Relaxed surfaces of Ca3Al3N5 (P-1)

Miller indices refer to the conventional cell with roughly a = 5.6 Å, b = 6.9 Å, c = 8.3 Å, alpha = 108.3°, beta = 104.5°, gamma = 95.8°. A slab's termination, or an adsorbate's site, needn't be the most stable one. Unless it was free, the lattice is the bulk crystal's, which may come from another functional.

A (010) slab (12 Al, 12 Ca and 20 N atoms), relaxed in r2SCAN+rVV10:
44
Lattice="5.6167 0 0 2.1034 7.9927 0 0 0 28.1438" pbc="T T F"
N 3.503 0.928 7.866
Ca 5.358 6.768 7.986
Ca 5.763 0.717 8.383
N 1.902 6.49 8.942
Al 2.993 2.216 8.97
N 3.716 3.79 9.514
Al 3.175 5.511 9.945
N 1.562 1.726 10.129
Ca 6.001 4.057 10.055
N 4.78 6.48 10.399
Al 6.668 6.83 10.594
Al 2.485 0.26 11.046
N 4.357 0.604 11.291
N 1.984 5.46 11.501
Al 5.972 1.55 11.616
Ca 3.311 2.995 11.838
N 5.6 3.22 12.339
N 1.497 0.443 12.651
Al 6.702 4.593 12.895
Ca 3.848 6.069 13.043
Ca 6.86 7.809 13.626
N 2.547 3.954 13.977
N 5.889 5.719 14.167
Ca 1.576 1.864 14.518
Ca 4.588 3.604 15.101
Al 1.733 5.08 15.249
N 4.835 1.237 15.493
N 2.836 6.453 15.805
Ca 5.125 6.678 16.305
Al 0.361 0.13 16.527
N 6.452 4.213 16.642
N 1.976 1.076 16.853
Al 3.847 1.42 17.097
Al 1.768 2.843 17.55
N 3.656 3.193 17.745
N 6.873 7.947 18.015
Ca 2.435 5.616 18.089
Al 5.26 4.162 18.199
N 4.719 5.883 18.63
N 0.917 3.183 19.202
Al 5.443 7.457 19.173
Ca 0.569 0.963 19.761
Ca 3.078 2.905 20.157
N 2.829 0.753 20.278

A (010) slab (18 Al, 18 Ca and 30 N atoms), relaxed in r2SCAN+rVV10 with the first 28 atoms held:
66
Lattice="5.6167 0 0 2.1034 7.9927 0 0 0 34.5642" pbc="T T F"
Ca 3.823 6.096 13.163
Ca 6.839 7.801 13.579
N 2.541 3.958 13.93
N 5.895 5.715 14.213
Ca 1.597 1.872 14.565
Ca 4.613 3.577 14.981
Al 1.745 5.039 15.264
N 4.878 1.215 15.414
N 2.879 6.376 15.837
Ca 5.151 6.641 16.396
Al 0.363 0.067 16.488
N 6.49 4.088 16.62
N 1.99 0.981 16.878
Al 3.859 1.369 16.981
Al 1.774 2.73 17.583
N 3.643 3.118 17.686
N 4.76 0.011 17.945
Al 5.27 4.032 18.076
Ca 2.586 5.45 18.168
N 4.857 5.716 18.727
N 6.372 2.883 19.15
Al 5.991 7.052 19.301
Ca 1.02 0.521 19.583
Ca 4.037 2.226 20
N 1.842 6.377 20.351
N 3.092 0.14 20.634
Ca 6.514 4.291 20.985
Ca 3.913 5.995 21.401
N 3.482 0.977 7.873
Ca 5.337 6.817 7.987
Ca 5.741 0.766 8.397
N 1.885 6.539 8.947
Al 2.967 2.26 8.981
N 3.683 3.839 9.525
Al 3.156 5.564 9.966
N 1.541 1.766 10.149
Ca 5.969 4.112 10.063
N 4.766 6.525 10.393
Al 6.646 6.883 10.59
Al 2.456 0.29 11.064
N 4.332 0.654 11.293
N 1.96 5.534 11.525
Al 5.951 1.596 11.637
Ca 3.284 3.025 11.821
N 5.566 3.27 12.348
N 1.472 0.472 12.672
Al 6.692 4.626 12.893
Al 6.661 7.465 21.671
N 4.161 3.626 21.892
N 5.683 0.828 22.217
Ca 2.349 1.074 22.743
Al 5.299 2.502 22.927
N 5.776 6.557 23.04
N 1.301 3.445 23.271
Al 3.177 3.808 23.5
Al 6.708 5.208 23.974
N 2.971 5.566 24.171
N 4.092 2.332 24.415
Ca 7.384 7.979 24.501
Al 4.58 6.527 24.599
N 1.95 0.26 25.039
Al 2.666 1.839 25.583
N 5.851 5.553 25.617
Ca 5.509 3.332 26.167
Ca 2.399 5.274 26.577
N 2.151 3.121 26.691
